Relaxed structures: Pmc21 AlGaN2(100) [wurtzite (11-20)] on P-43m Cu3VS4(100)

2 cells of AlGaN2(100) on 2 of Cu3VS4(100), with [011] along [011]; the film is strained by +5.0% and −1.7% in the plane and −0.4% along its normal. The learned potential PET-MAD placed the film on the substrate, for up to three pairs of terminations. DFT then relaxed up to 6 Å on each side of the interface, with the rest of the substrate held and the rest of the film rigid, and the same atoms of each slab alone.

The interface (24 Al, 30 Cu, 24 Ga, 48 N, 40 S and 10 V atoms), relaxed in r2SCAN+rVV10:
176
Lattice="5.3421 5.3421 0 -5.3421 5.3421 0 0 0 57.6" pbc="T T F"
Cu 2.665 2.666 6.587
S 1.368 1.368 7.749
S -1.421 3.92 7.721
S 1.411 6.751 7.723
S -1.375 9.304 7.749
Cu -0.009 2.705 9.015
Cu -2.638 5.33 9.014
Cu 2.629 5.346 9.017
Cu 0.004 7.966 9.017
V 2.668 8.008 8.962
V -2.674 8.008 9.067
S 1.396 3.938 10.311
S -1.406 6.737 10.312
S 3.941 6.736 10.271
S 1.395 9.279 10.271
Cu -2.669 2.671 11.675
Cu 2.669 2.674 11.711
S 1.397 1.397 13.091
S -1.397 3.945 13.091
S 3.945 3.945 13.091
S 1.397 6.739 13.091
V -2.671 2.671 14.366
Cu 0 2.671 14.366
V 2.671 2.671 14.366
Cu -2.671 5.342 14.366
Cu 2.671 5.342 14.366
Cu 0 8.013 14.366
S -1.397 1.397 15.64
S -3.945 3.945 15.64
S 1.397 3.945 15.64
S -1.397 6.739 15.64
Cu -2.671 2.671 17.037
Cu 2.671 2.671 17.037
S 1.397 1.397 18.433
S -1.397 3.945 18.433
S 3.945 3.945 18.433
S 1.397 6.739 18.433
V -2.671 2.671 19.708
Cu 0 2.671 19.708
V 2.671 2.671 19.708
Cu -2.671 5.342 19.708
Cu 2.671 5.342 19.708
Cu 0 8.013 19.708
S -1.397 1.397 20.982
S -3.945 3.945 20.982
S 1.397 3.945 20.982
S -1.397 6.739 20.982
Cu -2.671 2.671 22.379
Cu 2.671 2.671 22.379
S 1.397 1.397 23.776
S -1.397 3.945 23.776
S 3.945 3.945 23.776
S 1.397 6.739 23.776
V -2.671 2.671 25.05
Cu 0 2.671 25.05
V 2.671 2.671 25.05
Cu -2.671 5.342 25.05
Cu 2.671 5.342 25.05
Cu 0 8.013 25.05
S -1.397 1.397 26.324
S -3.945 3.945 26.324
S 1.397 3.945 26.324
S -1.397 6.739 26.324
Cu 2.648 2.647 27.73
Cu -2.64 2.704 27.695
S 1.4 6.749 29.038
S -1.371 3.975 29.097
S -1.415 9.255 29.117
S 1.376 1.393 29.153
V -2.665 2.676 30.315
Cu 2.612 5.324 30.339
Cu -0.003 2.71 30.412
V 2.66 2.664 30.432
Cu -2.671 5.333 30.401
Cu -0.018 7.949 30.366
S 3.903 6.699 31.622
S 1.391 9.229 31.633
S 1.41 3.949 31.675
S -1.421 6.717 31.674
Cu 1.94 7.193 32.61
N 0.831 1.132 33.947
N -0.859 3.807 33.953
Al 0.749 4.614 34.035
N 0.838 6.478 33.959
Al -0.813 7.348 34.026
N -0.85 9.152 33.953
Al -0.755 1.998 34.063
Al -4.611 4.674 34.063
Ga 1.768 1.896 35.42
Ga -1.787 4.571 35.428
Ga 3.557 4.575 35.427
N -3.611 3.921 35.47
N 1.736 3.921 35.462
N -1.744 6.585 35.455
N 3.581 6.594 35.471
Ga 1.772 7.265 35.502
N 0.856 1.186 37.036
Al -0.891 1.909 37.046
N -0.877 3.854 37.04
Al -4.474 4.584 37.046
Al 0.871 4.569 37.042
N 0.841 6.52 37.044
Al -0.904 7.254 37.04
N -0.877 9.198 37.04
Ga 1.756 1.912 38.598
N -3.617 3.926 38.602
N 1.726 3.928 38.602
Ga -1.782 4.585 38.595
Ga 3.559 4.585 38.596
N -1.753 6.601 38.599
N 3.588 6.601 38.6
Ga 1.755 7.255 38.604
N 0.845 1.176 40.163
Al -0.903 1.909 40.163
N -0.874 3.859 40.164
Al -4.471 4.575 40.164
Al 0.871 4.575 40.164
N 0.845 6.518 40.163
Al -0.903 7.252 40.163
N -0.874 9.201 40.164
Ga 1.749 1.907 41.727
N -3.624 3.92 41.728
N 1.718 3.92 41.728
Ga -1.79 4.584 41.728
Ga 3.552 4.584 41.728
N -1.758 6.606 41.727
N 3.584 6.606 41.727
Ga 1.749 7.249 41.727
N 0.845 1.176 43.291
Al -0.903 1.909 43.291
N -0.874 3.859 43.292
Al -4.471 4.575 43.292
Al 0.871 4.575 43.292
N 0.845 6.518 43.291
Al -0.903 7.252 43.291
N -0.874 9.201 43.292
Ga 1.749 1.907 44.855
N -3.624 3.92 44.856
N 1.718 3.92 44.856
Ga -1.79 4.584 44.856
Ga 3.552 4.584 44.856
N -1.758 6.606 44.855
N 3.584 6.606 44.855
Ga 1.749 7.249 44.855
N 0.84 1.177 46.415
Al -0.902 1.907 46.414
N -0.88 3.85 46.417
Al -4.478 4.575 46.414
Al 0.864 4.575 46.414
N 0.84 6.519 46.415
Al -0.902 7.249 46.414
N -0.88 9.192 46.417
Ga 1.757 1.907 47.957
N -3.635 3.927 47.979
N 1.707 3.927 47.979
Ga -1.797 4.58 47.959
Ga 3.545 4.58 47.959
N -1.746 6.6 47.978
N 3.597 6.6 47.978
Ga 1.757 7.249 47.957
N 0.843 1.168 49.557
Al -0.882 1.894 49.575
N -0.882 3.837 49.558
Al -4.496 4.566 49.577
Al 0.846 4.566 49.577
N 0.843 6.51 49.557
Al -0.882 7.236 49.575
N -0.882 9.18 49.558
Ga 1.932 2.043 50.887
Ga -1.968 4.713 50.889
Ga 3.374 4.713 50.889
Ga 1.932 7.385 50.887
N -3.61 3.867 51.055
N 1.732 3.867 51.055
N -1.772 6.537 51.053
N 3.57 6.537 51.053

The strained slab of Pmc21 AlGaN2(100) [wurtzite (11-20)] alone (24 Al, 24 Ga and 48 N atoms), relaxed in r2SCAN+rVV10:
96
Lattice="5.3421 5.3421 0 -5.3421 5.3421 0 0 0 30.24" pbc="T T F"
N 0.822 1.137 6.548
N -0.862 3.808 6.549
N 0.822 6.479 6.548
N -0.862 9.15 6.549
Al -0.725 2.03 6.749
Al -4.657 4.701 6.749
Al 0.685 4.701 6.749
Al -0.725 7.372 6.749
Ga 1.762 1.905 8.042
Ga -1.803 4.576 8.043
Ga 3.539 4.576 8.043
Ga 1.762 7.247 8.042
N -3.62 3.925 8.092
N 1.723 3.925 8.092
N -1.763 6.596 8.092
N 3.579 6.597 8.092
N 0.845 1.189 9.658
Al -0.904 1.912 9.678
N -0.886 3.861 9.658
Al -4.479 4.583 9.679
Al 0.863 4.583 9.679
N 0.845 6.531 9.658
Al -0.904 7.255 9.678
N -0.886 9.203 9.658
Ga 1.748 1.916 11.221
N -3.622 3.931 11.228
N 1.72 3.931 11.228
Ga -1.789 4.59 11.22
Ga 3.553 4.59 11.22
N -1.761 6.605 11.227
N 3.581 6.605 11.227
Ga 1.748 7.258 11.221
N 0.839 1.182 12.787
Al -0.908 1.915 12.787
N -0.879 3.865 12.788
Al -4.476 4.581 12.788
Al 0.866 4.581 12.788
N 0.839 6.524 12.787
Al -0.908 7.258 12.787
N -0.879 9.207 12.788
Ga 1.744 1.913 14.351
N -3.629 3.926 14.352
N 1.713 3.926 14.352
Ga -1.795 4.59 14.352
Ga 3.547 4.59 14.352
N -1.763 6.612 14.351
N 3.579 6.612 14.351
Ga 1.744 7.255 14.351
N 0.839 1.182 15.915
Al -0.908 1.915 15.915
N -0.879 3.865 15.916
Al -4.476 4.581 15.916
Al 0.866 4.581 15.916
N 0.839 6.524 15.915
Al -0.908 7.258 15.915
N -0.879 9.207 15.916
Ga 1.744 1.913 17.479
N -3.629 3.926 17.48
N 1.713 3.926 17.48
Ga -1.795 4.59 17.48
Ga 3.547 4.59 17.48
N -1.763 6.612 17.479
N 3.579 6.612 17.479
Ga 1.744 7.255 17.479
N 0.834 1.183 19.039
Al -0.907 1.913 19.038
N -0.886 3.856 19.041
Al -4.483 4.581 19.038
Al 0.859 4.581 19.038
N 0.834 6.525 19.039
Al -0.908 7.255 19.038
N -0.886 9.198 19.041
Ga 1.752 1.913 20.581
N -3.641 3.933 20.603
N 1.701 3.933 20.603
Ga -1.802 4.586 20.583
Ga 3.54 4.586 20.583
N -1.751 6.606 20.602
N 3.591 6.606 20.602
Ga 1.752 7.255 20.581
N 0.838 1.174 22.181
Al -0.887 1.9 22.199
N -0.887 3.843 22.181
Al -4.502 4.572 22.2
Al 0.841 4.572 22.2
N 0.838 6.516 22.181
Al -0.888 7.242 22.199
N -0.887 9.185 22.181
Ga 1.926 2.049 23.511
Ga -1.974 4.719 23.513
Ga 3.369 4.719 23.513
Ga 1.926 7.391 23.511
N -3.615 3.873 23.679
N 1.727 3.873 23.679
N -1.777 6.543 23.677
N 3.565 6.543 23.677

The interface (24 Al, 30 Cu, 24 Ga, 48 N, 40 S and 10 V atoms), relaxed in r2SCAN+rVV10:
176
Lattice="5.3421 5.3421 0 -5.3421 5.3421 0 0 0 57.6" pbc="T T F"
Cu 2.665 2.666 6.529
S 1.368 1.368 7.691
S -1.421 3.92 7.664
S 1.411 6.751 7.665
S -1.375 9.304 7.691
V 2.668 8.008 8.904
Cu -0.009 2.705 8.957
Cu -2.638 5.33 8.956
Cu 2.629 5.346 8.959
V -2.674 8.008 9.009
Cu 0.004 7.966 8.959
S 3.941 6.736 10.213
S 1.395 9.279 10.213
S 1.396 3.938 10.252
S -1.406 6.737 10.254
Cu -2.669 2.671 11.617
Cu 2.669 2.674 11.653
S 1.397 1.397 13.033
S -1.397 3.945 13.033
S 3.945 3.945 13.033
S 1.397 6.739 13.033
V -2.671 2.671 14.308
Cu 0 2.671 14.308
V 2.671 2.671 14.308
Cu -2.671 5.342 14.308
Cu 2.671 5.342 14.308
Cu 0 8.013 14.308
S -1.397 1.397 15.582
S -3.945 3.945 15.582
S 1.397 3.945 15.582
S -1.397 6.739 15.582
Cu -2.671 2.671 16.979
Cu 2.671 2.671 16.979
S 1.397 1.397 18.375
S -1.397 3.945 18.375
S 3.945 3.945 18.375
S 1.397 6.739 18.375
V -2.671 2.671 19.65
Cu 0 2.671 19.65
V 2.671 2.671 19.65
Cu -2.671 5.342 19.65
Cu 2.671 5.342 19.65
Cu 0 8.013 19.65
S -1.397 1.397 20.924
S -3.945 3.945 20.924
S 1.397 3.945 20.924
S -1.397 6.739 20.924
Cu -2.671 2.671 22.321
Cu 2.671 2.671 22.321
S 1.397 1.397 23.718
S -1.397 3.945 23.718
S 3.945 3.945 23.718
S 1.397 6.739 23.718
V -2.671 2.671 24.992
Cu 0 2.671 24.992
V 2.671 2.671 24.992
Cu -2.671 5.342 24.992
Cu 2.671 5.342 24.992
Cu 0 8.013 24.992
S -1.397 1.397 26.266
S -3.945 3.945 26.266
S 1.397 3.945 26.266
S -1.397 6.739 26.266
Cu -2.639 2.705 27.639
Cu 2.648 2.647 27.675
S -1.368 3.971 29.045
S 1.398 6.75 28.983
S 1.382 1.391 29.104
S -1.415 9.257 29.06
V -2.664 2.673 30.262
Cu 2.609 5.323 30.279
Cu -0.017 7.956 30.31
Cu 0 2.706 30.368
V 2.665 2.665 30.381
Cu -2.658 5.336 30.353
S 1.416 3.949 31.618
S -1.41 6.728 31.625
S 3.899 6.694 31.561
S 1.392 9.232 31.568
Cu 2 7.273 32.617
N 0.902 1.243 33.983
N -0.926 3.917 33.983
Ga 0.768 4.67 34.038
N 0.906 6.585 33.993
Ga -0.835 7.411 34.026
N -0.921 9.263 33.984
Ga -0.771 2.06 34.075
Ga -4.599 4.743 34.08
Al 1.789 1.937 35.446
Al -1.806 4.612 35.449
N -3.539 3.884 35.469
N 1.806 3.884 35.46
Al 3.538 4.614 35.452
N -1.812 6.552 35.452
N 3.512 6.556 35.474
Al 1.79 7.297 35.506
N 0.935 1.308 37.05
Ga 0.881 4.623 37.049
Ga -0.913 7.308 37.048
Ga -0.902 1.961 37.054
N -0.954 3.977 37.052
Ga -4.46 4.635 37.054
N 0.919 6.643 37.055
N -0.953 9.321 37.053
Al 1.775 1.957 38.609
N -3.544 3.899 38.607
N 1.798 3.901 38.606
Al -1.799 4.625 38.609
Al 3.542 4.625 38.61
N -1.824 6.57 38.603
N 3.517 6.57 38.606
Al 1.773 7.298 38.612
N 0.919 1.315 40.171
Ga -0.916 1.958 40.171
N -0.947 3.972 40.172
Ga -4.455 4.636 40.172
Ga 0.887 4.636 40.172
N 0.919 6.657 40.171
Ga -0.916 7.3 40.171
N -0.947 9.314 40.172
Al 1.774 1.961 41.734
N -3.538 3.911 41.736
N 1.804 3.91 41.736
Al -1.794 4.626 41.736
Al 3.549 4.626 41.736
N -1.82 6.569 41.734
N 3.522 6.569 41.734
Al 1.774 7.303 41.734
N 0.919 1.315 43.298
Ga -0.916 1.958 43.298
N -0.947 3.972 43.3
Ga -4.455 4.636 43.3
Ga 0.887 4.636 43.3
N 0.919 6.657 43.298
Ga -0.916 7.3 43.298
N -0.947 9.314 43.3
Al 1.774 1.961 44.862
N -3.538 3.911 44.863
N 1.804 3.91 44.863
Al -1.794 4.626 44.864
Al 3.549 4.626 44.864
N -1.82 6.569 44.862
N 3.522 6.569 44.862
Al 1.774 7.303 44.862
N 0.922 1.306 46.421
Ga -0.911 1.959 46.424
N -0.939 3.974 46.422
Ga -4.45 4.634 46.426
Ga 0.892 4.634 46.426
N 0.922 6.648 46.421
Ga -0.911 7.302 46.424
N -0.939 9.316 46.422
Al 1.78 1.959 47.964
N -3.545 3.906 47.988
N 1.797 3.906 47.988
Al -1.796 4.628 47.966
Al 3.547 4.628 47.966
N -1.815 6.576 47.988
N 3.527 6.576 47.988
Al 1.78 7.301 47.964
N 0.916 1.297 49.551
Ga -0.897 1.948 49.6
N -0.931 3.967 49.553
Ga -4.46 4.62 49.6
Ga 0.882 4.62 49.6
N 0.916 6.639 49.551
Ga -0.897 7.29 49.6
N -0.931 9.309 49.553
Al 1.958 2.072 50.885
Al -1.973 4.742 50.887
Al 3.369 4.742 50.887
Al 1.958 7.414 50.885
N -3.518 3.848 51.088
N 1.824 3.848 51.088
N -1.839 6.519 51.089
N 3.503 6.519 51.089

The strained slab of Pmc21 AlGaN2(100) [wurtzite (11-20)] alone (24 Al, 24 Ga and 48 N atoms), relaxed in r2SCAN+rVV10:
96
Lattice="5.3421 5.3421 0 -5.3421 5.3421 0 0 0 30.24" pbc="T T F"
N 0.896 1.246 6.557
N -0.924 3.917 6.558
N 0.896 6.588 6.557
N -0.924 9.259 6.558
Ga -0.743 2.09 6.716
Ga -4.627 4.761 6.715
Ga 0.715 4.761 6.715
Ga -0.743 7.432 6.716
Al 1.787 1.943 8.032
Al -1.815 4.614 8.032
Al 3.527 4.614 8.032
Al 1.787 7.285 8.032
N -3.543 3.885 8.055
N 1.799 3.885 8.055
N -1.828 6.556 8.055
N 3.514 6.556 8.055
N 0.928 1.309 9.638
Ga -0.91 1.96 9.648
N -0.956 3.979 9.639
Ga -4.461 4.632 9.648
Ga 0.881 4.632 9.648
N 0.928 6.651 9.638
Ga -0.91 7.302 9.648
N -0.956 9.321 9.639
Al 1.772 1.956 11.196
N -3.545 3.9 11.2
N 1.797 3.9 11.2
Al -1.8 4.624 11.197
Al 3.542 4.624 11.197
N -1.827 6.568 11.199
N 3.515 6.568 11.199
Al 1.772 7.298 11.196
N 0.918 1.314 12.761
Ga -0.917 1.958 12.761
N -0.948 3.971 12.762
Ga -4.456 4.635 12.762
Ga 0.886 4.635 12.762
N 0.918 6.656 12.761
Ga -0.917 7.3 12.761
N -0.948 9.313 12.762
Al 1.773 1.96 14.324
N -3.54 3.91 14.326
N 1.802 3.91 14.326
Al -1.795 4.625 14.326
Al 3.548 4.625 14.326
N -1.821 6.568 14.324
N 3.521 6.568 14.324
Al 1.773 7.302 14.324
N 0.918 1.314 15.888
Ga -0.917 1.958 15.888
N -0.948 3.971 15.89
Ga -4.456 4.635 15.89
Ga 0.886 4.635 15.89
N 0.918 6.656 15.888
Ga -0.917 7.3 15.888
N -0.948 9.313 15.89
Al 1.773 1.96 17.452
N -3.54 3.91 17.453
N 1.802 3.91 17.453
Al -1.795 4.625 17.454
Al 3.548 4.625 17.454
N -1.821 6.568 17.452
N 3.521 6.568 17.452
Al 1.773 7.302 17.452
N 0.92 1.305 19.011
Ga -0.912 1.959 19.014
N -0.941 3.973 19.012
Ga -4.451 4.634 19.015
Ga 0.891 4.634 19.015
N 0.92 6.648 19.011
Ga -0.912 7.301 19.014
N -0.941 9.315 19.012
Al 1.779 1.958 20.554
N -3.546 3.905 20.578
N 1.796 3.905 20.578
Al -1.797 4.627 20.556
Al 3.545 4.627 20.556
N -1.816 6.575 20.578
N 3.526 6.575 20.578
Al 1.779 7.3 20.554
N 0.915 1.297 22.141
N -0.932 3.967 22.143
N 0.915 6.639 22.141
N -0.932 9.309 22.143
Ga -0.898 1.947 22.191
Ga -4.461 4.62 22.19
Ga 0.881 4.62 22.19
Ga -0.898 7.289 22.191
Al 1.957 2.071 23.475
Al -1.974 4.742 23.477
Al 3.368 4.742 23.477
Al 1.957 7.413 23.475
N -3.519 3.847 23.678
N 1.823 3.847 23.678
N -1.84 6.518 23.679
N 3.502 6.518 23.679
